Relaxed structures from a DFT study of interstitial H near the interface of ZrO2/SiO2 on Si(001)

They can include metastable forms and reference structures, such as a clean host or a free molecule. Learned potentials proposed many of the starting structures, and made any amorphous part.

A periodic cell (H5O130Si122Zr33, charge +1), relaxed in r2SCAN:
290
Lattice="10.8885 0 0 0 10.8885 0 1.0815 -0.3679 38.1182" pbc="T T T"
O 2.858 2.73 0.149
O 8.319 8.112 0.216
Si 4.036 3.856 0.298
Si 9.459 9.272 0.296
Si 1.594 1.734 0.424
Si 2 7.043 0.402
Si 4.1 9.381 0.43
Si 7.2 6.971 0.515
Si 7.513 1.8 0.583
Si 9.183 3.578 0.619
Si 2.825 0.05 1.623
Si 0.241 8.146 1.566
Si 8.479 0.022 1.737
Si 5.674 2.779 1.666
Si 3.03 5.458 1.739
Si 8.307 5.382 1.813
Si 5.63 8.194 1.76
Si 0.103 2.762 1.865
Si 4.269 1.374 2.988
Si 9.782 6.791 3.016
Si 1.531 9.531 3.016
Si 1.56 4.153 3.087
Si 4.342 6.801 3.146
Si 7.03 9.571 3.066
Si 9.785 1.295 3.211
Si 6.926 4.1 3.174
Si 5.624 0.025 4.401
Si 2.927 2.733 4.391
Si 2.911 8.186 4.404
Si 8.4 8.163 4.386
Si 8.348 2.704 4.458
Si 0.212 5.485 4.458
Si 0.255 10.834 4.511
Si 5.644 5.463 4.551
Si 1.605 1.368 5.807
Si 6.978 1.359 5.799
Si 4.249 4.075 5.818
Si 9.731 4.088 5.794
Si 1.565 6.842 5.8
Si 7.055 6.832 5.823
Si 4.282 9.539 5.782
Si 9.732 9.494 5.813
Si 8.357 -0.01 7.132
Si 2.947 0.012 7.18
Si 0.211 2.723 7.151
Si 5.634 2.725 7.157
Si 8.389 5.445 7.183
Si 2.906 5.465 7.152
Si 5.658 8.185 7.156
Si 11.09 8.155 7.182
Si 4.311 1.373 8.543
Si 9.712 1.354 8.495
Si 1.558 4.109 8.512
Si 6.995 4.077 8.519
Si 4.29 6.801 8.511
Si 1.566 9.523 8.521
Si 7.024 9.539 8.525
Si 9.74 6.803 8.558
Si 5.688 0.015 9.889
Si 11.05 -0.027 9.852
Si 8.343 2.699 9.872
Si 2.951 2.778 9.858
Si 5.642 5.439 9.884
Si 11.093 5.438 9.906
Si 2.945 8.169 9.877
Si 8.362 8.169 9.902
Si 1.558 1.373 11.096
Si 9.681 4.075 11.217
Si 1.579 6.812 11.244
Si 6.981 6.807 11.248
Si 4.347 9.524 11.218
Si 7.021 1.349 11.307
Si 4.309 4.098 11.297
Si 9.701 9.529 11.291
Si 2.958 0.07 12.422
Si 11.063 2.654 12.459
Si 8.334 5.449 12.598
Si 2.955 5.506 12.635
Si 11.105 8.167 12.607
Si 8.321 -0.047 12.72
Si 5.666 2.713 12.678
Si 5.671 8.173 12.66
Si 1.526 4.032 13.757
Si 1.663 9.6 13.782
Si 9.787 1.315 13.945
Si 4.27 1.292 13.95
Si 9.723 6.806 13.956
Si 6.999 4.107 14.051
Si 4.239 6.912 14.079
Si 6.993 9.477 14.183
Si 2.623 2.492 15.095
Si 10.923 5.178 15.104
Si 0.551 0.178 15.197
Si 8.733 2.968 15.188
Si 5.84 5.757 15.328
Si 3.272 8.77 15.261
Si 5.088 10.392 15.273
Si 8.225 7.834 15.476
O 1.554 1.387 15.675
O 9.833 4.077 15.739
O 7.05 6.749 15.796
H 0.801 5.81 16.204
O 3.11 3.294 16.434
O 8.217 2.178 16.558
O 11.163 10.235 16.597
H 5.359 -0.053 16.674
O 2.482 8.664 16.735
O 5.119 5.394 16.756
O 8.885 8.069 16.98
Si 1.25 9.344 17.562
Si 7.851 2.678 18.021
Si 2.69 3.356 17.984
O 6.671 3.73 17.975
O 1.202 4.068 18.136
O 9.966 5.873 18.066
Si 5.376 4.713 18.177
Si 9.748 7.505 18.229
O 11.212 8.188 18.228
O 2.628 1.879 18.599
O 9.496 3.256 18.563
O 3.952 4.11 18.685
Si 10.694 4.61 18.737
O 1.868 10.255 18.75
H 10.017 2.447 18.776
O 7.463 1.532 19.03
O 5.916 5.665 19.359
Si 1.995 0.759 19.562
O 8.986 7.764 19.657
O 11.365 1.325 19.899
O 6.62 10.127 20.031
Si 7.505 0.568 20.341
O 10.806 4.777 20.302
O 9.102 0.281 20.5
O 2.839 0.587 20.915
Si 6.407 5.242 20.857
O 7.865 4.572 21.022
Si 10.362 1.046 21.145
Si 9.196 8.039 21.255
Zr 5.961 8.837 21.384
O 5.334 4.187 21.499
O 6.401 6.695 21.582
O 10.403 8.979 21.573
O 7.052 1.265 21.706
O 3.277 5.76 21.736
O 10.008 2.448 21.929
Zr 9.718 4.502 21.923
O 4.116 8.24 21.918
O 9.32 6.633 22.109
O 7.871 8.651 22.077
O 2.901 3.149 22.205
O 1.533 7.656 22.244
Si 3.935 4.375 22.262
O 11.032 0.301 22.407
Si 3.014 7.18 22.455
O 5.321 10.344 22.645
Zr 3.173 1.037 22.836
O 11.322 4.835 23.207
Zr 0.679 9.219 23.191
Zr 7.599 6.699 23.427
O 2.564 9.959 23.36
Zr 6.588 0.881 23.632
O 4.906 1.989 23.692
O 1.618 1.822 23.811
O 3.883 4.606 23.915
O 6.494 5.058 23.916
O 8.881 4.893 23.98
Zr 10.44 1.544 24.087
O 8.423 2.013 24.078
O 3.353 7.216 24.12
O 5.889 7.67 24.11
Zr 1.877 3.843 24.233
Zr 4.419 9.233 24.24
O 11.477 7.838 24.774
O 10.65 10.606 24.839
Zr 10.444 6.029 24.851
O 8.759 7.487 24.88
O 6.246 10.17 24.968
Zr 7.526 3.642 25.141
Zr 5.043 5.962 25.087
O 3.724 0.325 25.165
O 11 3.116 25.336
O 6.604 1.697 25.647
O 1.405 5.479 25.567
Zr 4.553 2.223 25.855
O 2.725 3.037 25.986
O 5.605 4.036 26.032
Zr 2.152 7.32 26.144
O 3.737 8.764 26.147
O 6.723 6.285 26.427
O 3.777 6.034 26.635
O 8.601 9.783 26.624
O 9.796 6.004 26.719
Zr 6.799 -0.224 26.878
Zr 8.308 7.611 26.904
Zr 10.52 10.419 26.929
O 1.482 0.8 26.988
O 8.018 3.763 27.036
O 1.298 9.135 27.007
Zr 3.037 10.473 27.042
O 9.934 1.478 27.125
Zr 0.949 2.751 27.259
O 4.735 0.873 27.465
O 6.496 8.828 27.696
Zr 6.516 4.92 28.022
O 9.99 7.975 28.137
O 1.893 6.866 28.195
O 7.292 1.133 28.322
O 10.41 3.941 28.334
O 2.274 3.758 28.449
Zr 8.916 2.489 28.558
O 4.926 3.648 28.557
Zr 3.371 5.471 28.648
O 8.034 6.207 28.682
Zr 9.972 5.885 28.911
O 5.226 6.385 28.994
O 2.82 9.679 29.013
O 10.625 10.357 29.028
Zr 0.856 8.534 29.144
Zr 5.624 1.873 29.372
O 0.876 1.892 29.513
O 7.317 3.475 29.557
Zr 5.79 8.331 29.56
O 5.429 10.506 29.83
O 3.726 1.511 30.026
O 11.062 6.98 30.281
Zr 2.337 2.966 30.374
O 9.249 1.87 30.463
O 2.875 5.113 30.529
O 7.406 8.214 30.561
Zr 3.609 10.364 30.696
Zr 10.894 0.499 30.779
O 9.562 4.672 30.915
O 4.439 8.486 31.082
O 0.968 9.395 31.056
O 5.851 2.512 31.42
Zr 7.929 3.262 31.592
O 1.955 0.906 31.784
O 1.053 3.696 31.863
Si 7.711 8.421 32.137
O 3.522 3.397 32.239
Si 10.581 4.527 32.154
O 7.071 4.963 32.251
O 9.177 7.877 32.409
Zr 11.176 7.919 32.356
O 9.873 0.079 32.474
O 2.424 7.232 32.453
O 7.445 9.969 32.501
Si 4.84 2.61 32.7
Zr 2.531 5.197 32.668
O 7.813 1.718 32.824
O 11.23 5.848 32.805
O 3.184 9.86 32.888
O 6.513 7.604 32.959
Si 8.399 0.25 33.122
O 4.266 1.127 33.065
Si 2.745 0.505 33.175
O 4.736 5.953 33.172
Zr 4.078 7.986 33.194
O 9.757 3.624 33.263
Si 6.384 5.953 33.296
O 5.447 3.321 34.036
O 11.198 8.748 34.155
O 1.919 0.804 34.493
O 2.413 5.216 34.626
O 8.255 0.072 34.742
O 7.198 5.836 34.701
Si 9.982 3.455 34.924
O 3.4 7.621 35.035
O 11.507 2.9 35.261
O 8.786 2.52 35.442
O 9.249 7.481 35.442
O 3.485 2.554 35.511
O 9.643 4.927 35.487
Si 1.954 1.971 35.631
Si 5.114 2.806 35.567
Si 10.741 8.156 35.583
O 6.197 1.577 35.713
Si 8.487 6.068 35.676
Si 2.42 6.46 35.662
Si 7.81 1.253 35.755
O 11.806 6.994 35.943
O 5.438 3.812 36.811
O 10.796 9.239 36.818
O 1.865 1.273 37.091
O 2.85 5.879 37.116
O 7.859 5.999 37.171
O 8.16 0.789 37.252
H 5.832 9.579 37.336
H 10.749 3.632 37.407
O 4.099 7.875 38.074

A periodic cell (H5O130Si122Zr33, net moment 1 μB), relaxed in r2SCAN:
290
Lattice="10.8885 0 0 0 10.8885 0 1.0815 -0.3679 38.1182" pbc="T T T"
O 2.863 2.732 0.161
O 8.324 8.115 0.223
Si 4.042 3.858 0.302
Si 9.466 9.273 0.294
Si 1.6 1.736 0.434
Si 2.007 7.046 0.403
Si 4.107 9.384 0.438
Si 7.206 6.974 0.52
Si 7.519 1.801 0.588
Si 9.191 3.581 0.626
Si 2.833 0.053 1.632
Si 0.248 8.15 1.568
Si 8.488 0.025 1.741
Si 5.682 2.784 1.672
Si 3.038 5.462 1.743
Si 8.315 5.386 1.818
Si 5.638 8.197 1.767
Si 0.11 2.765 1.874
Si 4.279 1.379 2.996
Si 9.791 6.796 3.022
Si 1.538 9.533 3.022
Si 1.569 4.158 3.094
Si 7.039 9.575 3.072
Si 9.792 1.298 3.218
Si 6.934 4.105 3.181
Si 4.349 6.805 3.153
Si 5.635 0.03 4.409
Si 2.936 2.739 4.4
Si 2.919 8.191 4.411
Si 8.41 8.168 4.394
Si 8.356 2.709 4.465
Si 0.221 5.491 4.465
Si 0.264 10.838 4.518
Si 5.653 5.468 4.558
Si 1.615 1.373 5.814
Si 6.988 1.365 5.808
Si 4.258 4.082 5.827
Si 9.74 4.093 5.802
Si 1.575 6.847 5.809
Si 7.065 6.838 5.831
Si 4.292 9.544 5.79
Si 9.742 9.5 5.821
Si 8.369 -0.001 7.141
Si 2.958 0.018 7.189
Si 0.221 2.729 7.159
Si 5.643 2.731 7.167
Si 2.917 5.473 7.162
Si 8.4 5.452 7.192
Si 0.212 8.161 7.192
Si 5.669 8.192 7.165
Si 9.725 1.362 8.506
Si 1.569 4.115 8.52
Si 7.005 4.084 8.528
Si 4.301 6.81 8.522
Si 1.576 9.529 8.531
Si 7.035 9.549 8.532
Si 4.321 1.38 8.555
Si 9.751 6.809 8.568
Si 5.703 0.026 9.9
Si 11.063 -0.019 9.863
Si 8.355 2.708 9.883
Si 2.959 2.784 9.87
Si 5.654 5.447 9.894
Si 11.105 5.441 9.916
Si 2.957 8.179 9.89
Si 8.375 8.181 9.909
Si 1.566 1.381 11.113
Si 9.69 4.085 11.232
Si 4.362 9.537 11.23
Si 7.037 1.359 11.321
Si 4.322 4.104 11.307
Si 1.592 6.816 11.252
Si 6.996 6.819 11.254
Si 9.713 9.538 11.303
Si 2.977 0.088 12.438
Si 11.062 2.655 12.477
Si 2.969 5.509 12.646
Si 8.346 5.467 12.61
Si 11.116 8.17 12.612
Si 8.338 -0.036 12.739
Si 5.687 2.73 12.69
Si 5.686 8.182 12.666
Si 1.532 4.036 13.759
Si 1.677 9.602 13.774
Si 4.293 1.315 13.969
Si 9.788 1.33 13.983
Si 9.738 6.818 13.974
Si 7.017 4.129 14.061
Si 4.261 6.917 14.083
Si 7.006 9.482 14.193
Si 2.636 2.511 15.11
Si 10.94 5.184 15.118
Si 0.569 0.174 15.195
Si 8.721 2.98 15.235
Si 3.284 8.767 15.258
Si 5.098 10.399 15.281
Si 5.854 5.768 15.357
Si 8.244 7.85 15.502
O 1.609 1.354 15.646
O 9.841 4.091 15.729
O 7.065 6.765 15.814
H 0.843 5.814 16.198
O 3.047 3.33 16.453
O 8.121 2.232 16.559
O 11.209 10.201 16.573
H 5.372 -0.058 16.682
O 2.502 8.625 16.727
O 5.108 5.412 16.763
O 8.911 8.12 16.988
H 10.505 1.562 17.37
Si 1.294 9.343 17.567
Si 2.567 3.396 17.998
O 6.435 3.559 17.986
O 10.014 5.933 18.019
Si 7.831 2.744 18.067
O 1.042 3.99 18.104
Si 5.282 4.673 18.181
Si 9.779 7.523 18.234
O 11.228 8.245 18.274
O 2.652 1.917 18.621
O 9.191 3.511 18.55
O 3.789 4.241 18.681
Si 10.482 4.519 18.678
O 1.972 10.267 18.707
O 7.46 1.517 19.024
O 5.906 5.611 19.348
Si 2.06 0.756 19.558
O 8.995 7.762 19.662
O 11.447 1.247 19.954
O 6.633 10.11 20.033
O 10.725 4.771 20.249
Si 7.525 0.566 20.314
O 9.113 0.249 20.509
O 2.942 0.564 20.896
Si 6.369 5.217 20.854
Si 10.381 1.022 21.123
O 7.822 4.572 21.111
Si 9.193 8.018 21.259
Zr 5.96 8.828 21.365
O 5.295 4.16 21.493
O 6.352 6.678 21.575
O 10.387 8.965 21.601
O 7.066 1.232 21.706
O 3.259 5.754 21.745
O 10.022 2.415 21.935
Zr 9.719 4.475 21.867
O 4.113 8.237 21.967
O 9.324 6.615 22.12
O 7.853 8.612 22.076
O 2.865 3.139 22.206
Si 3.904 4.36 22.259
O 1.524 7.651 22.255
O 11.035 0.282 22.413
Si 3.002 7.17 22.467
O 5.323 10.325 22.643
Zr 3.168 1.02 22.817
O 11.301 4.814 23.206
Zr 0.67 9.218 23.198
Zr 7.581 6.647 23.397
O 2.56 9.954 23.368
Zr 6.584 0.866 23.612
O 4.894 1.971 23.681
O 1.616 1.802 23.819
O 3.864 4.582 23.917
O 6.467 5.021 23.925
O 8.86 4.878 24.001
Zr 10.431 1.536 24.05
O 8.414 2.003 24.084
O 3.334 7.191 24.135
O 5.878 7.63 24.125
Zr 1.857 3.824 24.226
Zr 4.422 9.204 24.226
Zr 10.425 6.02 24.826
O 11.457 7.833 24.783
O 10.636 10.604 24.844
O 8.725 7.464 24.866
O 6.246 10.148 24.961
Zr 7.523 3.628 25.14
Zr 5.027 5.939 25.09
O 3.726 0.308 25.178
O 10.988 3.091 25.337
O 6.591 1.68 25.644
O 1.382 5.466 25.563
Zr 4.541 2.209 25.835
O 2.713 3.026 25.992
O 5.595 4.018 26.054
Zr 2.134 7.305 26.138
O 3.723 8.746 26.142
O 6.702 6.274 26.443
O 3.757 6.016 26.642
O 8.594 9.77 26.624
O 9.779 5.999 26.708
Zr 6.795 -0.226 26.861
Zr 8.296 7.594 26.883
Zr 10.514 10.409 26.919
O 1.477 0.786 27.002
O 8.004 3.749 27.047
O 1.291 9.126 27.01
Zr 3.038 10.46 27.032
O 9.929 1.464 27.146
Zr 0.94 2.738 27.246
O 4.724 0.877 27.472
O 6.477 8.83 27.695
Zr 6.503 4.909 28.026
O 9.984 7.966 28.129
O 1.867 6.847 28.195
O 7.28 1.124 28.324
O 10.401 3.932 28.334
O 2.258 3.75 28.455
Zr 8.904 2.483 28.557
O 4.909 3.655 28.592
Zr 3.359 5.463 28.646
O 8.028 6.192 28.685
Zr 9.967 5.882 28.891
O 5.211 6.387 29.001
O 2.822 9.655 29.011
O 10.618 10.344 29.035
Zr 0.848 8.526 29.137
Zr 5.611 1.862 29.367
O 0.868 1.883 29.532
O 7.304 3.461 29.567
Zr 5.78 8.329 29.553
O 5.413 10.5 29.84
O 3.714 1.499 30.037
O 11.043 6.98 30.285
Zr 2.332 2.96 30.374
O 9.237 1.856 30.469
O 2.858 5.112 30.536
O 7.397 8.215 30.561
Zr 3.589 10.351 30.695
Zr 10.885 0.49 30.776
O 9.556 4.654 30.924
O 4.435 8.479 31.093
O 0.978 9.387 31.057
O 5.847 2.494 31.429
Zr 7.922 3.249 31.588
O 1.948 0.894 31.798
O 1.051 3.685 31.875
Si 7.704 8.418 32.135
O 3.522 3.393 32.243
Si 10.578 4.515 32.158
O 7.07 4.952 32.261
Zr 11.17 7.91 32.343
O 9.171 7.876 32.412
O 9.87 0.066 32.481
O 2.419 7.225 32.457
O 7.438 9.964 32.511
Si 4.837 2.602 32.705
Zr 2.524 5.189 32.664
O 7.815 1.713 32.84
O 11.225 5.841 32.805
O 3.184 9.853 32.902
O 6.511 7.597 32.962
Si 8.397 0.244 33.128
O 4.258 1.127 33.09
Si 2.741 0.497 33.184
O 4.736 5.945 33.179
Zr 4.077 7.979 33.186
O 9.762 3.616 33.277
Si 6.383 5.946 33.299
O 5.445 3.316 34.042
O 11.2 8.736 34.153
O 1.918 0.797 34.507
O 2.41 5.212 34.63
O 7.198 5.834 34.708
O 8.255 0.066 34.751
Si 9.984 3.45 34.932
O 3.401 7.619 35.038
O 11.508 2.895 35.278
O 9.252 7.477 35.449
O 8.791 2.515 35.457
O 3.486 2.551 35.527
O 9.643 4.921 35.501
Si 1.955 1.966 35.64
Si 5.114 2.803 35.571
Si 10.745 8.15 35.58
O 6.199 1.575 35.724
Si 8.487 6.065 35.681
Si 2.423 6.458 35.661
Si 7.812 1.248 35.761
O 11.809 6.99 35.954
O 5.441 3.81 36.815
O 10.799 9.237 36.817
O 1.869 1.27 37.104
O 2.857 5.881 37.118
O 7.86 6.002 37.178
O 8.161 0.785 37.26
H 5.838 9.585 37.344
H 10.76 3.637 37.417
O 4.108 7.878 38.08

A periodic cell (H5O130Si122Zr33, net moment 1 μB), relaxed in r2SCAN:
290
Lattice="10.8885 0 0 0 10.8885 0 1.0815 -0.3679 38.1182" pbc="T T T"
O 2.853 2.739 0.156
O 8.314 8.122 0.221
Si 4.03 3.867 0.297
Si 9.452 9.283 0.293
Si 1.587 1.745 0.424
Si 1.993 7.055 0.399
Si 4.096 9.392 0.438
Si 7.192 6.983 0.513
Si 7.504 1.809 0.581
Si 9.177 3.586 0.623
Si 2.816 0.059 1.627
Si 0.233 8.155 1.565
Si 8.469 0.03 1.737
Si 5.666 2.787 1.667
Si 3.02 5.466 1.738
Si 8.298 5.39 1.812
Si 5.624 8.2 1.766
Si 0.096 2.767 1.869
Si 4.263 1.381 2.991
Si 9.775 6.797 3.017
Si 1.523 9.536 3.019
Si 1.554 4.158 3.089
Si 4.333 6.805 3.149
Si 7.024 9.577 3.07
Si 9.776 1.299 3.214
Si 6.919 4.106 3.177
Si 5.617 0.028 4.405
Si 2.92 2.737 4.396
Si 2.902 8.189 4.408
Si 8.393 8.166 4.39
Si 8.34 2.707 4.462
Si 0.204 5.488 4.46
Si 0.245 10.836 4.515
Si 5.635 5.465 4.556
Si 1.597 1.369 5.811
Si 6.971 1.36 5.805
Si 4.242 4.077 5.825
Si 9.724 4.089 5.798
Si 1.558 6.842 5.805
Si 7.048 6.833 5.827
Si 4.275 9.54 5.787
Si 9.725 9.494 5.819
Si 8.348 -0.011 7.139
Si 2.939 0.012 7.186
Si 0.203 2.722 7.157
Si 5.625 2.723 7.165
Si 8.381 5.444 7.188
Si 2.897 5.464 7.159
Si 5.65 8.185 7.162
Si 11.082 8.152 7.189
Si 9.706 1.35 8.501
Si 1.55 4.105 8.522
Si 6.99 4.073 8.526
Si 4.283 6.799 8.517
Si 1.558 9.519 8.526
Si 7.015 9.538 8.534
Si 4.303 1.371 8.553
Si 9.733 6.798 8.566
Si 5.678 0.013 9.902
Si 11.044 -0.032 9.859
Si 8.336 2.692 9.88
Si 2.941 2.771 9.871
Si 5.633 5.432 9.889
Si 11.083 5.429 9.918
Si 2.937 8.166 9.884
Si 8.354 8.165 9.909
Si 1.549 1.364 11.112
Si 9.674 4.06 11.232
Si 1.574 6.805 11.25
Si 4.335 9.521 11.23
Si 7.015 1.347 11.32
Si 4.306 4.091 11.307
Si 6.974 6.799 11.253
Si 9.695 9.524 11.298
Si 2.947 0.064 12.445
Si 11.052 2.636 12.482
Si 8.317 5.431 12.604
Si 2.951 5.497 12.642
Si 11.098 8.157 12.61
Si 8.318 -0.052 12.729
Si 5.663 2.712 12.697
Si 5.661 8.163 12.66
Si 1.527 4.019 13.762
Si 1.649 9.585 13.797
Si 9.718 6.783 13.943
Si 4.266 1.29 13.971
Si 9.771 1.302 13.977
Si 6.994 4.102 14.079
Si 4.238 6.903 14.085
Si 6.984 9.465 14.178
Si 2.619 2.491 15.123
Si 10.926 5.165 15.107
Si 0.543 0.159 15.225
Si 8.715 2.95 15.236
Si 3.265 8.753 15.269
Si 5.083 10.379 15.281
Si 5.825 5.752 15.362
Si 8.224 7.819 15.453
O 1.552 1.37 15.656
O 9.836 4.065 15.719
O 7.043 6.749 15.806
H 0.832 5.806 16.179
O 3.063 3.269 16.479
O 8.171 2.179 16.573
O 11.203 10.236 16.639
H 5.365 -0.075 16.68
O 2.482 8.629 16.741
O 5.07 5.422 16.772
O 8.938 8.082 16.918
Si 1.286 9.341 17.602
O 6.504 3.62 17.914
Si 2.589 3.335 18.027
O 10.032 5.878 17.979
Si 7.849 2.733 18.06
O 1.07 3.952 18.126
Si 5.299 4.666 18.176
Si 9.777 7.466 18.163
O 11.213 8.214 18.277
O 9.233 3.447 18.566
O 2.632 1.861 18.663
O 3.833 4.167 18.695
Si 10.505 4.481 18.682
O 1.972 10.208 18.784
O 7.366 1.548 19.022
O 5.911 5.606 19.348
Si 2.099 0.7 19.645
O 8.936 7.68 19.568
O 6.598 10.081 19.966
O 0.608 1.151 20.101
Si 7.517 0.521 20.245
O 10.732 4.784 20.246
O 9.119 0.205 20.305
Si 6.402 5.243 20.852
O 3.007 0.531 20.959
Si 10.291 0.954 21.123
O 7.845 4.584 21.116
Si 9.168 7.954 21.144
H 11.358 8.164 21.131
O 10.582 8.778 21.267
Zr 5.981 8.852 21.37
O 5.32 4.22 21.519
O 6.437 6.728 21.542
O 7.178 1.12 21.695
O 3.245 5.746 21.779
O 9.996 2.372 21.906
Zr 9.751 4.428 21.879
O 4.118 8.233 21.899
O 7.98 8.706 21.985
O 9.356 6.625 22.08
O 2.908 3.137 22.204
O 1.53 7.685 22.22
Si 3.929 4.368 22.293
O 10.623 0.084 22.464
Si 3.017 7.186 22.452
O 5.34 10.316 22.636
Zr 3.24 1.09 22.894
O 11.311 4.788 23.196
Zr 0.681 9.276 23.296
Zr 7.619 6.648 23.393
O 2.505 9.936 23.383
Zr 6.656 0.84 23.607
O 1.469 1.756 23.646
O 5.067 2.019 23.561
O 6.481 5.054 23.923
O 3.897 4.561 23.955
O 8.87 4.895 23.989
Zr 10.388 1.511 24.104
O 8.41 2.038 24.07
O 3.342 7.221 24.109
O 5.899 7.656 24.064
Zr 1.871 3.73 24.245
Zr 4.437 9.218 24.218
Zr 10.457 5.998 24.825
O 8.752 7.492 24.834
O 11.469 7.84 24.758
O 10.706 10.581 24.901
O 3.715 0.365 25.048
O 6.218 10.15 24.972
Zr 7.502 3.636 25.136
Zr 5.041 5.973 25.088
O 10.971 3.085 25.346
O 1.407 5.487 25.546
O 6.59 1.698 25.625
Zr 4.491 2.292 25.645
O 2.639 3.033 26.055
O 5.599 4.074 26.073
Zr 2.141 7.324 26.15
O 3.72 8.8 26.116
O 6.704 6.336 26.419
O 3.774 6.073 26.644
O 8.556 9.827 26.589
O 9.798 6.043 26.702
Zr 6.73 -0.165 26.866
Zr 8.292 7.659 26.857
O 1.444 0.798 27.012
O 8.007 3.794 27.029
O 1.293 9.143 27.001
Zr 10.479 10.393 26.97
Zr 3.038 10.534 26.995
O 9.897 1.468 27.149
Zr 0.923 2.753 27.282
O 4.706 0.902 27.408
O 6.48 8.864 27.689
Zr 6.5 4.959 28.01
O 9.989 8.06 28.076
O 1.862 6.871 28.194
O 7.255 1.169 28.327
O 10.376 3.969 28.335
Zr 8.882 2.515 28.543
O 2.226 3.811 28.479
O 4.885 3.744 28.618
Zr 3.374 5.493 28.656
O 8.035 6.254 28.655
Zr 9.965 5.926 28.863
O 5.221 6.438 28.991
O 2.822 9.705 28.972
Zr 0.871 8.564 29.128
O 10.622 10.379 29.063
Zr 5.574 1.92 29.324
O 0.863 1.923 29.522
O 7.292 3.514 29.545
Zr 5.782 8.377 29.542
O 5.395 10.539 29.812
O 3.695 1.539 30.013
O 11.019 7.037 30.264
Zr 2.324 3.006 30.374
O 9.232 1.9 30.458
O 2.864 5.168 30.544
O 7.398 8.255 30.552
Zr 3.575 10.386 30.672
Zr 10.885 0.536 30.782
O 9.542 4.697 30.919
O 4.421 8.519 31.079
O 1.012 9.426 31.051
O 5.834 2.532 31.404
Zr 7.908 3.287 31.566
O 1.944 0.941 31.792
O 1.04 3.73 31.867
Si 7.699 8.458 32.126
O 3.514 3.432 32.236
Si 10.564 4.559 32.151
O 7.057 4.987 32.249
Zr 11.167 7.956 32.334
O 9.167 7.923 32.408
O 9.859 0.099 32.473
O 2.41 7.267 32.456
O 7.424 10.003 32.499
Si 4.834 2.641 32.689
Zr 2.517 5.23 32.66
O 7.806 1.753 32.825
O 11.215 5.887 32.792
O 3.182 9.893 32.894
O 6.506 7.633 32.95
Si 8.384 0.282 33.114
O 4.257 1.166 33.079
Si 2.742 0.536 33.173
O 4.728 5.985 33.172
Zr 4.069 8.02 33.177
O 9.756 3.655 33.272
Si 6.375 5.983 33.288
O 5.438 3.35 34.032
O 11.191 8.77 34.15
O 1.914 0.83 34.495
O 2.401 5.243 34.624
O 8.245 0.1 34.737
O 7.191 5.866 34.696
Si 9.977 3.482 34.925
O 3.397 7.65 35.033
O 11.5 2.925 35.273
O 9.243 7.505 35.444
O 8.784 2.545 35.451
O 3.478 2.582 35.52
O 9.635 4.95 35.499
Si 1.948 1.995 35.632
Si 5.106 2.832 35.559
Si 10.736 8.179 35.575
O 6.192 1.605 35.712
Si 8.478 6.093 35.672
Si 2.417 6.489 35.654
Si 7.804 1.278 35.751
O 11.803 7.023 35.949
O 5.43 3.83 36.813
O 10.785 9.258 36.818
O 1.859 1.292 37.092
O 2.846 5.9 37.109
O 8.15 0.806 37.248
O 7.845 6.023 37.168
H 5.83 9.592 37.346
H 10.747 3.642 37.414
O 4.096 7.887 38.082
